Relaxed structures: Pnma MoO3(100) on I4/mmm Ba2ZrO4(001)

5 cells of MoO3(100) on 4 of Ba2ZrO4(001), with [012] along [010]; the film is strained by +1.5% and −4.1% in the plane and +1.1% along its normal. The learned potential PET-MAD placed the film on the substrate, for up to three pairs of terminations. DFT then relaxed up to 6 Å on each side of the interface, with the rest of the substrate held and the rest of the film rigid, and the same atoms of each slab alone.

The interface (24 Ba, 30 Mo, 138 O and 12 Zr atoms), relaxed in r2SCAN+rVV10:
204
Lattice="8.3632 0 0 0 8.3632 0 0 0 53.76" pbc="T T F"
O 4.17 0.004 6.743
O 8.352 0.004 6.743
O 4.17 4.186 6.743
O 8.352 4.186 6.743
Ba 2.094 2.093 6.861
Ba 6.276 2.093 6.861
Ba 2.094 6.275 6.861
Ba 6.276 6.275 6.861
Zr 4.179 0.002 8.807
Zr 8.36 0.002 8.807
O 4.175 2.093 8.813
O 8.357 2.093 8.813
O 2.086 4.179 8.811
Zr 4.179 4.184 8.807
O 6.268 4.179 8.811
Zr 8.36 4.184 8.807
O 4.175 6.275 8.813
O 8.357 6.275 8.813
O 2.086 8.36 8.811
O 6.268 8.36 8.811
Ba 2.088 2.091 10.816
Ba 6.269 2.091 10.816
Ba 2.088 6.273 10.816
Ba 6.269 6.273 10.816
O 4.176 0.008 10.957
O 8.358 0.008 10.957
O 4.176 4.19 10.957
O 8.358 4.19 10.957
O 2.091 2.091 13.42
O 6.272 2.091 13.42
O 2.091 6.272 13.42
O 6.272 6.272 13.42
Ba 0 0 13.557
Ba 4.182 0 13.557
Ba 0 4.182 13.557
Ba 4.182 4.182 13.557
O 2.091 0 15.539
O 6.272 0 15.539
O 0 2.091 15.539
Zr 2.091 2.091 15.539
O 4.182 2.091 15.539
Zr 6.272 2.091 15.539
O 2.091 4.182 15.539
O 6.272 4.182 15.539
O 0 6.272 15.539
Zr 2.091 6.272 15.539
O 4.182 6.272 15.539
Zr 6.272 6.272 15.539
Ba 0 0 17.521
Ba 4.182 0 17.521
Ba 0 4.182 17.521
Ba 4.182 4.182 17.521
O 2.091 2.091 17.658
O 6.272 2.091 17.658
O 2.091 6.272 17.658
O 6.272 6.272 17.658
O 0.096 0.016 20.123
O 4.309 4.178 20.116
O 8.278 4.191 20.122
O 4.06 8.356 20.118
Ba 2.088 2.071 20.29
Ba 6.284 2.121 20.292
Ba 6.281 6.249 20.283
Ba 2.084 6.301 20.289
O 6.264 0.001 22.066
O 2.108 4.192 22.066
O 0.017 2.102 22.248
O 4.18 2.088 22.24
O 0.001 6.283 22.243
O 4.187 6.27 22.249
Zr 0 0.018 22.281
Zr 4.17 0.006 22.265
Zr 0.016 4.182 22.283
Zr 4.192 4.176 22.265
O 2.084 0.009 22.43
O 6.288 4.172 22.414
O 8.021 0.032 24.279
O 3.947 4.144 24.284
O 0.346 4.214 24.284
Ba 6.275 6.342 24.265
O 4.428 8.357 24.282
Ba 6.213 2.017 24.42
Ba 2.121 2.176 24.429
Ba 2.129 6.211 24.36
O 1.04 0.002 26.857
O 4.195 1.767 26.864
O 7.445 3.281 26.86
O 2.559 5.112 26.888
O 5.816 6.653 26.898
Mo 0.906 0.023 28.539
Mo 7.56 3.359 28.544
Mo 4.222 1.712 28.558
Mo 2.559 5.055 28.578
Mo 5.896 6.714 28.585
O 7.566 7.538 28.74
O 0.849 4.187 28.758
O 2.554 0.854 28.863
O 5.867 2.516 28.867
O 4.201 5.865 28.879
O 5.035 0.007 29.05
O 0.018 1.67 29.028
O 3.346 3.355 29.069
O 6.7 5.016 29.066
O 1.68 6.696 29.091
O 0.853 0.009 30.973
O 4.204 1.682 30.983
O 7.548 3.353 30.961
O 2.513 5.019 30.972
O 5.888 6.704 30.958
O 6.662 0.818 31.169
O 1.642 2.479 31.17
O 4.984 4.167 31.175
O 8.329 5.834 31.176
O 3.321 7.496 31.178
Mo 8.222 1.605 31.48
Mo 3.2 3.276 31.48
Mo 6.551 4.944 31.478
Mo 1.525 6.628 31.48
Mo 4.876 8.297 31.48
O 8.291 1.641 33.145
O 3.273 3.313 33.145
O 6.618 4.986 33.145
O 1.6 6.659 33.145
O 4.946 8.331 33.145
O 2.434 0.811 33.745
O 5.779 2.484 33.745
O 0.761 4.157 33.745
O 4.107 5.829 33.745
O 7.452 7.502 33.745
Mo 2.366 0.785 35.415
Mo 5.711 2.458 35.415
Mo 0.693 4.13 35.415
Mo 4.038 5.803 35.415
Mo 7.384 7.476 35.415
O 0.765 0.092 35.721
O 4.11 1.764 35.721
O 7.456 3.437 35.721
O 2.438 5.109 35.721
O 5.783 6.782 35.721
O 6.691 0.915 35.92
O 1.673 2.588 35.92
O 5.019 4.26 35.92
O 0.001 5.933 35.92
O 3.346 7.606 35.92
O 2.526 0.903 37.836
O 5.871 2.575 37.836
O 0.853 4.248 37.836
O 4.199 5.921 37.836
O 7.544 7.593 37.836
O 5.106 0.062 38.035
O 0.088 1.735 38.035
O 3.433 3.407 38.035
O 6.778 5.08 38.035
O 1.76 6.753 38.035
Mo 6.858 1.024 38.343
Mo 1.84 2.696 38.343
Mo 5.185 4.369 38.343
Mo 0.168 6.042 38.343
Mo 3.513 7.714 38.343
O 6.792 0.988 40.013
O 1.774 2.66 40.013
O 5.119 4.333 40.013
O 0.101 6.006 40.013
O 3.446 7.678 40.013
O 0.934 0.159 40.632
O 4.28 1.831 40.632
O 7.625 3.504 40.632
O 2.607 5.177 40.632
O 5.952 6.849 40.632
Mo 0.991 0.187 42.3
Mo 4.336 1.86 42.3
Mo 7.681 3.532 42.3
Mo 2.663 5.205 42.3
Mo 6.009 6.878 42.3
O 2.559 0.967 42.617
O 5.904 2.64 42.617
O 0.886 4.312 42.617
O 4.231 5.985 42.617
O 7.577 7.658 42.617
O 5.017 0.104 42.792
O 8.362 1.777 42.792
O 3.344 3.45 42.792
O 6.69 5.122 42.792
O 1.672 6.795 42.792
O 0.861 0.118 44.745
O 4.207 1.791 44.745
O 7.552 3.463 44.745
O 2.534 5.136 44.745
O 5.879 6.809 44.745
O 6.653 0.942 44.942
O 1.635 2.614 44.942
O 4.98 4.287 44.942
O 8.325 5.96 44.942
O 3.307 7.632 44.942
Mo 4.9 0.011 45.253
Mo 8.245 1.683 45.253
Mo 3.227 3.356 45.253
Mo 6.572 5.029 45.253
Mo 1.554 6.701 45.253
O 4.965 0.037 46.914
O 8.31 1.709 46.914
O 3.292 3.382 46.914
O 6.637 5.055 46.914
O 1.619 6.727 46.914

The strained slab of Pnma MoO3(100) alone (30 Mo and 90 O atoms), relaxed in r2SCAN+rVV10:
120
Lattice="8.3632 0 0 0 8.3632 0 0 0 33.6" pbc="T T F"
O 0.932 0.065 6.829
O 4.278 1.738 6.83
O 7.622 3.41 6.83
O 2.605 5.083 6.829
O 5.95 6.756 6.83
Mo 0.995 0.092 8.491
Mo 4.34 1.765 8.491
Mo 7.685 3.437 8.491
Mo 2.667 5.11 8.491
Mo 6.013 6.783 8.491
O 2.6 0.806 8.806
O 5.945 2.479 8.806
O 0.927 4.152 8.805
O 4.273 5.824 8.806
O 7.618 7.497 8.806
O 0.018 1.641 8.997
O 3.363 3.314 8.997
O 6.708 4.986 8.997
O 1.69 6.659 8.997
O 5.036 8.331 8.997
O 4.221 1.65 10.942
O 7.567 3.323 10.942
O 2.549 4.996 10.942
O 5.894 6.668 10.942
O 0.876 8.341 10.942
O 6.686 0.759 11.129
O 1.668 2.431 11.129
O 5.013 4.104 11.129
O 8.358 5.777 11.129
O 3.34 7.45 11.129
Mo 8.216 1.611 11.444
Mo 3.198 3.284 11.444
Mo 6.543 4.957 11.444
Mo 1.525 6.629 11.444
Mo 4.87 8.302 11.444
O 8.281 1.644 13.11
O 3.263 3.317 13.11
O 6.608 4.99 13.11
O 1.59 6.662 13.11
O 4.936 8.335 13.11
O 2.424 0.815 13.71
O 5.769 2.488 13.71
O 0.751 4.161 13.71
O 4.096 5.833 13.71
O 7.442 7.506 13.71
Mo 2.356 0.789 15.38
Mo 5.701 2.462 15.38
Mo 0.683 4.134 15.38
Mo 4.028 5.807 15.38
Mo 7.373 7.479 15.38
O 0.755 0.095 15.686
O 4.1 1.768 15.686
O 7.445 3.441 15.686
O 2.428 5.113 15.686
O 5.773 6.786 15.686
O 6.681 0.919 15.885
O 1.663 2.592 15.885
O 5.008 4.264 15.885
O 8.354 5.937 15.885
O 3.336 7.609 15.885
O 2.516 0.906 17.801
O 5.861 2.579 17.801
O 0.843 4.252 17.801
O 4.188 5.924 17.801
O 7.534 7.597 17.801
O 5.096 0.066 18
O 0.078 1.738 18
O 3.423 3.411 18
O 6.768 5.084 18
O 1.75 6.756 18
Mo 6.848 1.028 18.308
Mo 1.83 2.7 18.308
Mo 5.175 4.373 18.308
Mo 0.157 6.045 18.308
Mo 3.503 7.718 18.308
O 6.782 0.992 19.978
O 1.764 2.664 19.978
O 5.109 4.337 19.978
O 0.091 6.01 19.978
O 3.436 7.682 19.978
O 0.924 0.163 20.597
O 4.269 1.835 20.597
O 7.615 3.508 20.597
O 2.597 5.181 20.597
O 5.942 6.853 20.597
Mo 0.98 0.191 22.265
Mo 4.326 1.863 22.265
Mo 7.671 3.536 22.265
Mo 2.653 5.209 22.265
Mo 5.998 6.881 22.265
O 2.548 0.971 22.582
O 5.894 2.643 22.582
O 0.876 4.316 22.582
O 4.221 5.989 22.582
O 7.566 7.661 22.582
O 5.007 0.108 22.757
O 8.352 1.781 22.757
O 3.334 3.454 22.757
O 6.679 5.126 22.757
O 1.661 6.799 22.757
O 0.851 0.122 24.71
O 4.196 1.795 24.71
O 7.542 3.467 24.71
O 2.524 5.14 24.71
O 5.869 6.813 24.71
O 6.642 0.945 24.907
O 1.624 2.618 24.907
O 4.97 4.291 24.907
O 8.315 5.963 24.907
O 3.297 7.636 24.907
Mo 4.889 0.015 25.218
Mo 8.235 1.687 25.218
Mo 3.217 3.36 25.218
Mo 6.562 5.033 25.218
Mo 1.544 6.705 25.218
O 4.954 0.041 26.879
O 8.3 1.713 26.879
O 3.282 3.386 26.879
O 6.627 5.058 26.879
O 1.609 6.731 26.879
